Relaxed structures: amorphous B59Al21Si20 oxide

A learned potential made each cell by melting and quenching, and DFT then relaxed it at 0 K.

A cell of the glass, with its volume free (Al8B22O61Si8), relaxed in r2SCAN+rVV10:
99
Lattice="11.1422 0 0 0 11.1422 0 0 0 11.1422" pbc="T T T"
O 7.786 8.912 0.018
O 0.14 5.404 0.121
Al 0.257 3.66 0.184
Si 6.407 8.215 0.226
B 10.196 6.125 0.346
O 10.066 7.439 0.351
Al 9.448 9.038 0.485
O 7.366 0.544 0.614
O 1.852 3.092 0.696
O 8.965 5.307 0.715
O 3.132 6.63 0.693
Al 7.114 5.103 0.884
O 5.276 9.098 0.906
O 4.222 0.098 1.172
B 4.189 9.9 1.232
Al 4.452 1.776 1.331
O 6.568 6.878 1.327
O 10.233 3.334 1.501
B 9.154 4.043 1.457
O 3.093 9.201 1.676
B 2.156 3.266 1.976
O 7.891 3.835 1.996
Si 2.998 7.593 1.961
Si 7.14 0.69 2.171
O 9.315 9.418 2.225
O 5.727 4.822 2.311
O 6.004 1.899 2.351
O 3.313 2.589 2.541
Si 5.665 6.396 2.695
O 1.427 4.057 2.804
O 1.688 7.35 2.802
O 4.316 7.176 2.92
O 6.517 10.488 2.862
O 8.484 1.05 2.999
B 9.243 8.482 3.133
Al 6.596 3.438 3.19
O 10.008 7.488 3.523
Al 0.485 7.057 3.925
O 7.905 8.439 3.946
O 6.618 6.454 4.017
B 8.834 0.623 4.258
Al 3.598 2.773 4.331
Si 6.98 9.858 4.263
Si 1.039 4.118 4.399
O 5.237 3.292 4.518
B 7.625 7.138 4.571
O 7.439 2.867 4.667
O 11.035 2.99 4.699
O 0.481 5.559 4.741
O 10.034 0.841 4.818
B 11.119 1.646 4.826
O 8.028 10.855 4.949
O 1.209 1.013 4.955
O 2.425 3.729 5.13
O 5.742 9.272 5.075
B 6.253 2.526 5.213
O 3.526 1.281 5.333
O 0.849 8.183 5.349
O 8.381 6.683 5.576
O 3.19 8.93 5.727
B 2.203 1.232 5.85
O 5.935 1.484 5.991
B 2.024 8.5 6.161
Si 4.68 9.394 6.305
B 4.672 1.116 6.533
B 9.015 7.543 6.453
B 0.329 7.825 6.678
O 8.303 8.621 6.805
O 10.288 7.3 6.918
O 4.578 10.873 6.858
O 1.98 1.455 7.166
O 1.451 8.188 7.399
O 5.093 8.327 7.439
O 4.257 1.998 7.576
B 2.953 2.166 7.881
B 8.406 9.533 7.855
O 7.212 10.072 8.177
O 9.593 9.714 8.455
O 2.527 3.069 8.794
O 9.903 0.827 9.013
Si 4.882 8.482 9.052
B 6.389 10.699 9.073
B 2.798 4.307 9.241
O 1.982 5.372 9.197
O 3.433 7.946 9.423
O 5.235 10.05 9.441
B 9.91 10.679 9.435
O 6.751 0.793 9.522
B 9.77 1.958 9.807
O 4.032 4.723 9.876
O 10.755 2.832 9.966
O 5.923 7.579 9.951
Al 3.015 6.434 10.143
O 8.525 2.13 10.436
B 7.552 1.182 10.548
B 5.033 3.975 10.58
O 6.239 4.581 10.678
O 10.155 10.305 10.7
O 4.714 2.796 11.135

A cell of the glass, with its volume free (Al8B22O59Si7), relaxed in r2SCAN+rVV10:
96
Lattice="10.9085 0 0 0 10.9085 0 0 0 10.9085" pbc="T T T"
B 8.273 6.38 0.053
O 9.901 0.763 0.275
O 7.915 1.99 0.312
O 8.099 4.982 0.26
O 7.422 9.69 0.42
B 9.331 1.974 0.534
O 5.454 0.878 0.594
O 2.726 7.925 0.617
O 7.669 7.309 0.818
O 3.326 1.604 0.87
O 9.981 3.062 0.894
B 8.102 8.65 0.927
Al 7.121 0.411 0.973
B 4.271 0.797 1.384
O 4.407 6.559 1.5
Al 9.357 4.515 1.589
O 9.284 8.794 1.617
B 3.549 7.613 1.671
O 10.447 5.799 1.761
O 5.764 4.732 2.121
B 4.67 5.516 2.345
B 0.481 6.518 2.388
O 4.22 10.841 2.419
O 7.665 0.511 2.598
O 1.74 6.003 2.629
B 9.923 8.429 2.738
O 0.229 7.81 2.789
O 3.562 8.364 2.817
O 8.308 4.238 2.888
O 6.448 2.447 3.209
Si 6.762 4.038 3.224
O 3.843 5.265 3.408
Si 3.414 9.866 3.419
B 7.401 1.466 3.513
B 2.573 5.717 3.661
O 1.862 10.226 3.668
O 9.36 8.761 3.977
O 6.359 9.546 4.472
B 1.353 0.203 4.604
O 6.472 4.729 4.648
O 8 1.476 4.736
O 7.421 6.943 4.766
Al 7.755 8.611 4.8
O 2.091 1.321 4.897
O 4.103 10.079 4.892
O 2.204 5.854 4.979
B 5.421 10.206 5.163
O 0.16 10.877 5.178
B 6.952 5.805 5.318
O 2.119 3.569 5.37
Al 10.198 9.448 5.458
B 1.864 2.305 5.812
B 2.266 4.83 5.874
Al 7.752 0.418 6.025
O 8.52 9.762 6.04
O 5.901 0.211 6.159
O 0.041 8.242 6.401
O 6.918 5.657 6.686
O 1.435 2.018 7.081
O 2.445 5.07 7.211
O 5.186 3.014 7.334
B 10.466 7.396 7.318
O 5.309 7.678 7.279
Al 5.713 1.402 7.478
O 7.551 1.397 7.555
O 9.803 2.096 7.578
O 9.129 7.51 7.716
O 0.267 6.368 7.833
Si 6.104 6.362 7.845
O 4.215 9.653 7.886
B 8.53 2.345 8.01
Si 0.375 2.443 8.221
B 4.517 8.349 8.161
Si 1.347 5.335 8.382
O 5.062 5.362 8.559
Si 4.748 3.8 8.674
O 0.535 3.974 8.686
O 8.214 3.349 8.824
B 8.552 7.04 8.841
B 3.875 10.624 8.775
O 4.733 0.806 8.878
O 7.184 6.848 8.946
O 1.686 8.522 9.248
O 4.142 7.753 9.332
O 3.424 3.203 9.351
O 0.531 1.518 9.52
O 2.772 10.65 9.558
O 2.121 5.976 9.666
B 1.681 9.803 9.703
O 5.735 3.218 9.98
O 9.21 6.757 10.002
Si 2.678 7.457 9.972
Al 7.429 3.512 10.345
B 0.067 0.57 10.371
Al 4.312 2.025 10.375
O 0.585 10.225 10.364

A cell of the glass, with its volume free (Al8B24O64Si8), relaxed in r2SCAN+rVV10:
104
Lattice="10.9542 0 0 0 10.9542 0 0 0 10.9542" pbc="T T T"
B 10.494 5.709 0.101
O 2.463 3.612 0.337
O 4.389 10.286 0.344
O 7.995 8.706 0.419
O 7.666 6.154 0.557
O 0.092 6.825 0.62
O 5.5 7.55 0.7
O 1.516 9.405 0.745
O 3.55 5.663 0.784
O 10.15 4.645 0.914
O 2.122 0.826 0.953
Al 0.438 10.895 1.103
B 2.877 4.54 1.202
O 9.982 9.796 1.226
Al 2.983 10.224 1.31
B 7.158 5.191 1.399
Si 4.763 6.402 1.579
O 7.95 4.168 1.798
B 9.318 4.162 1.86
O 5.884 5.258 1.899
Al 8.677 9.065 2.092
O 0.057 0.834 2.557
O 2.708 4.397 2.588
O 7.574 10.215 2.628
O 4.176 7.063 2.915
O 9.808 3.591 3.006
O 3.018 9.953 3.007
O 9.041 7.897 3.299
B 0.868 1.323 3.449
O 1.075 2.816 3.431
B 7.126 0.177 3.455
O 5.76 0.325 3.626
B 2.318 3.614 3.598
B 10.85 3.669 3.821
O 7.983 1.005 4.188
B 3.785 6.929 4.205
O 1.524 0.66 4.427
Si 2.301 10.156 4.403
O 4.115 1.683 4.51
O 2.44 6.843 4.519
B 8.438 7.833 4.495
O 7.069 7.778 4.616
B 5.259 0.988 4.702
O 1.23 8.929 4.742
O 2.88 3.585 4.803
O 0.054 4.36 4.919
B 1.451 7.608 4.994
O 4.665 6.853 5.223
B 3.344 2.401 5.392
O 7.375 3.313 5.465
Si 7.509 1.69 5.572
Si 6.185 7.014 5.735
O 9.148 7.879 5.69
O 3.323 10.184 5.652
O 0.436 6.934 5.759
O 6.008 1.109 5.87
O 6.86 5.551 5.882
B 6.562 4.241 6.04
B 10.348 7.818 6.253
Al 0.32 5.139 6.433
O 3.016 2.038 6.61
O 8.662 1.361 6.674
O 5.442 3.881 6.773
B 3.111 9.77 6.958
O 6.165 7.803 7.129
O 2.812 8.435 7.118
O 1.638 4.553 7.361
O 9.858 5.211 7.411
O 10.687 8.483 7.356
B 8.788 2.014 7.862
B 2.847 4.793 7.86
O 3.408 6.036 7.911
O 3.16 10.607 8.008
B 5.067 3.945 8.09
O 0.148 10.678 8.093
Al 3.08 1.374 8.153
B 10.773 9.375 8.345
O 7.654 2.597 8.372
O 3.71 3.79 8.373
Si 3.177 7.544 8.441
O 10.002 2.12 8.487
B 5.888 7.815 8.465
B 9.544 5.162 8.725
B 7.353 3.835 8.882
O 4.641 8 8.97
O 5.89 10.576 8.962
Si 0.082 1.036 9.067
O 6.001 4.101 9.077
O 8.28 4.766 9.14
O 1.581 1.721 9.181
O 6.923 7.578 9.337
O 8.303 10.705 9.39
B 7.039 0.106 9.623
O 2.059 7.662 9.551
O 10.518 8.93 9.65
O 10.421 5.596 9.679
O 3.993 1.479 9.778
Si 5.066 0.292 10.246
O 10.613 0.528 10.538
Al 9.281 9.893 10.566
O 6.554 0.883 10.701
Al 2.521 2.021 10.728
Al 0.876 8.101 10.703
Si 6.967 7.512 10.945

A cell of the glass, with its volume free (Al8B22O61Si8), relaxed in r2SCAN+rVV10:
99
Lattice="11.0593 0 0 0 11.0593 0 0 0 11.0593" pbc="T T T"
O 2.292 8.272 0.189
O 10.171 8.672 0.324
O 3.971 10.052 0.317
B 6.967 0.81 0.486
Si 10.055 3.154 1.037
B 2.992 9.039 0.98
O 7.79 0.033 1.148
O 7.112 5.282 1.136
Al 4.016 0.699 1.175
O 5.797 1.258 1.188
O 2.298 1.671 1.271
O 9.802 1.589 1.402
B 9.485 8.894 1.492
O 0.415 3.505 1.707
B 7.742 4.178 1.763
B 5.848 2.497 1.87
O 9.065 4.16 1.868
O 8.512 8.09 1.939
O 7.041 3.053 2.094
Si 9.038 0.375 2.168
O 9.851 10.05 2.194
O 4.626 2.841 2.314
Si 1.727 2.891 2.329
O 2.737 4.164 2.342
Al 7.362 6.907 2.261
O 3.001 9.068 2.335
O 5.682 7.33 2.403
B 4.07 4.115 2.524
O 4.854 5.157 2.745
O 3.997 0.119 2.79
B 5.057 6.451 3.205
B 3.642 9.957 3.197
O 8.497 0.841 3.606
O 7.727 5.989 3.684
O 1.688 2.212 3.765
O 4.821 6.716 4.53
O 3.883 9.534 4.476
O 10.35 2.746 4.602
Al 9.09 1.664 4.974
B 7.862 5.94 5.012
Si 0.828 2.765 5.056
O 1.229 4.295 5.373
O 3.528 4.901 5.402
O 7.95 4.707 5.61
B 2.192 5.21 5.607
B 4.404 5.942 5.571
O 7.839 7.084 5.801
O 1.91 6.485 5.982
Si 4.13 9.766 6.021
O 1.099 1.778 6.281
O 9.49 0.605 6.392
O 8.301 2.585 6.398
O 4.916 0.101 6.477
O 5.056 8.601 6.638
B 8.424 3.994 6.659
O 4.97 6.218 6.808
O 2.709 9.835 6.805
O 11.052 7.503 6.899
B 1.318 7.113 7.069
B 5.481 7.43 7.116
B 7.91 7.559 7.054
Al 11.05 0.919 7.263
B 8.812 1.527 7.353
O 8.922 8.189 7.654
B 2.179 10.747 7.688
O 8.944 4.424 7.816
O 6.721 7.489 7.885
B 10.257 7.88 7.923
Si 4.62 0.53 8.002
O 7.713 0.952 8.04
O 0.882 10.74 8.028
O 3.034 0.67 8.242
O 9.942 1.984 8.196
O 2.005 7.348 8.168
O 5.548 1.865 8.545
O 0.706 4.3 8.518
O 3.463 3.825 8.725
Al 10.173 3.663 8.852
B 6.874 1.32 8.978
O 5.214 10.555 9.079
O 10.654 7.965 9.221
Si 2.059 4.338 9.389
O 4.158 8.121 9.445
Al 4.68 3.074 9.649
Al 2.599 7.324 9.777
Al 7.004 7.475 9.774
Si 4.916 9.335 10.118
O 2.361 5.66 10.232
O 6.105 6.059 10.174
O 8.63 7.236 10.212
O 7.121 1.293 10.298
B 9.778 7.942 10.296
O 1.748 3.081 10.48
O 9.865 3.487 10.551
O 6.373 8.884 10.583
O 3.818 1.813 10.681
O 5.737 3.815 10.822
B 2.545 2.218 11.046
B 6.268 5.063 11.011

A cell of the glass, with its volume free (Al8B22O59Si7), relaxed in r2SCAN+rVV10:
96
Lattice="10.756 0 0 0 10.756 0 0 0 10.756" pbc="T T T"
O 7.452 3.914 0.028
O 2.946 5.012 0.002
O 1.919 7.464 0.006
B 6.05 3.009 0.131
B 4.223 4.793 0.443
B 1.257 8.495 0.617
O 1.784 9.722 0.719
O 4.45 0.314 0.933
O 8.695 5.783 0.921
O 9.184 10.704 0.903
B 7.905 4.772 1.142
O 0.591 5.502 1.229
O 0.001 8.229 1.196
O 6.113 2.323 1.347
O 4.778 5.583 1.406
Al 3.169 9.965 1.724
Al 9.828 6.755 1.81
Al 9.724 9.514 1.986
Si 5.002 1.427 2.067
O 8.533 8.148 2.142
O 7.4 4.391 2.325
B 0.776 4.562 2.316
O 3.62 8.362 2.268
O 6.232 7.481 2.405
O 10.48 3.684 2.542
O 1.144 1.831 2.59
O 3.822 2.383 2.621
Si 5.137 6.342 2.756
O 1.95 4.534 2.939
B 7.352 8.126 2.859
B 10.725 2.396 3
O 2.965 0.093 3.179
O 5.729 0.523 3.235
Si 2.541 1.622 3.364
O 10.329 6.402 3.409
O 10.286 10.162 3.444
B 3.193 7.888 3.457
B 7.059 4.75 3.574
O 3.731 6.537 3.677
O 9.866 1.747 3.847
O 5.925 5.42 3.85
O 7.37 8.793 4.033
B 9.9 0.373 4.293
B 6.369 1.01 4.312
O 6.617 2.349 4.387
Al 2.54 5.236 4.423
O 2.464 8.41 4.426
O 7.838 4.334 4.638
B 10.677 6.264 4.719
O 2.395 2.109 4.885
B 7.591 3.078 5.001
O 1.165 5.959 5.143
O 6.794 0.173 5.338
O 5.023 8.882 5.282
Si 6.56 9.219 5.356
O 9.443 0.096 5.538
O 3.38 4.179 5.507
O 9.66 6.419 5.657
B 3.08 2.899 5.815
Al 3.349 8.988 5.796
O 8.283 2.513 6.039
Al 8.207 0.705 6.543
O 2.978 10.47 6.502
B 9.176 5.596 6.605
O 7.318 8.791 6.689
B 9.358 3.044 6.811
O 9.77 4.299 6.775
O 3.393 2.304 7.017
O 3.384 7.683 7.072
O 8.187 5.955 7.432
O 9.896 1.954 7.461
B 4.497 7.253 7.475
Si 2.997 0.826 7.636
O 7.057 1.008 7.825
Al 7.349 7.416 7.809
O 5.621 6.865 7.87
O 1.472 0.905 8.237
O 7.739 3.166 8.561
Si 0.245 1.785 8.695
B 6.977 2.015 8.678
O 3.99 0.456 8.84
O 0.749 3.288 9.024
B 0.041 4.41 9.293
O 7.781 8.082 9.322
O 0.713 5.593 9.412
O 8.652 10.276 9.389
B 8.254 3.86 9.61
O 9.469 4.375 9.616
B 7.573 9.378 9.618
O 6.169 1.937 9.816
Al 5.212 0.327 9.999
O 10.195 1.216 9.955
O 6.38 9.857 10.053
B 9.336 0.203 10.35
O 4.949 3.816 10.598
Si 1.607 5.887 10.722

A cell of the glass, with its volume free (Al8B22O61Si8), relaxed in r2SCAN+rVV10:
99
Lattice="10.8949 0 0 0 10.8949 0 0 0 10.8949" pbc="T T T"
B 3.852 10.391 0.046
B 0.634 6.4 0.302
Si 1.264 2.325 0.41
O 8.891 4.612 0.439
Si 3.388 5.871 0.431
O 0.423 0.942 0.537
B 6.878 8.786 0.49
O 7.971 9.608 0.634
Al 7.124 5.131 0.726
O 4.371 7.146 0.679
O 1.881 6.34 0.814
B 9.203 5.914 1.04
O 10.47 6.346 1.159
O 3.765 4.657 1.424
O 8.052 6.507 1.38
O 3.817 10.617 1.39
B 0.288 10.866 1.509
O 6.042 8.582 1.55
O 10.002 10.235 1.612
B 5.102 7.611 1.74
B 8.659 10.096 1.705
O 6.102 4.266 1.759
O 1.594 2.873 1.863
B 4.812 4.035 2.063
O 1.323 10.543 2.336
Si 2.886 10.742 2.703
O 8.038 10.457 2.903
O 4.508 3.098 3.03
O 4.883 7.087 2.986
B 1.261 3.474 3.072
O 0.04 3.999 3.266
O 3.134 1.238 3.486
B 3.321 2.591 3.46
O 3.29 9.61 3.791
O 2.3 3.405 3.969
O 6.99 7.466 4.038
O 9.423 6.023 4.07
B 5.711 7.172 4.087
B 8.404 9.873 4.076
O 9.319 8.93 4.241
O 8.547 3.491 4.304
Si 9.814 4.503 4.359
Al 8.6 7.391 4.624
O 5.329 10.415 4.666
B 4.104 9.868 4.858
B 6.435 0.215 5.013
O 6.578 1.511 5.105
O 7.628 10.264 5.247
O 5.066 6.943 5.302
Al 7.383 2.987 5.447
O 6.226 4.288 5.847
O 10.396 4.438 5.848
O 3.649 9.606 6.114
B 5.081 4.047 6.43
O 8.224 7.757 6.433
O 4.612 2.752 6.592
Si 4.766 6.715 6.826
Al 7.63 9.438 6.907
O 4.274 5.077 7.037
B 3.067 8.802 7.02
O 8.269 2.797 7.083
Al 9.935 3.529 7.178
O 3.428 7.504 7.245
O 10.284 7.06 7.415
O 0.366 2.486 7.514
B 8.94 7.266 7.541
O 6.148 9.978 7.545
O 10.439 0.286 7.579
B 3.908 2.321 7.618
O 1.457 5.447 7.705
O 2.084 9.3 7.816
B 0.448 1.243 7.87
O 5.873 6.973 7.928
O 8.877 9.559 8.121
O 2.88 3.016 8.261
Al 2.903 4.844 8.311
O 3.981 1.171 8.368
B 7.837 2.254 8.372
Si 0.129 5.979 8.381
B 10.055 10.102 8.375
O 6.671 1.617 8.507
O 9.971 4.691 8.558
Al 5.626 0.229 8.709
O 1.6 0.839 8.672
O 8.313 6.85 8.666
B 2.717 1.766 9.146
Si 1.626 10.042 9.138
Si 6.795 6.878 9.262
O 8.726 2.476 9.375
O 0.064 9.695 9.356
O 3.466 5.4 9.797
O 0.392 6.568 9.854
O 6.521 5.515 10.05
Al 9.697 3.723 10.052
O 6.664 8.203 10.159
O 4.959 10.564 10.212
O 0.432 3.372 10.448
O 2.625 9.954 10.359
O 2.677 1.993 10.487
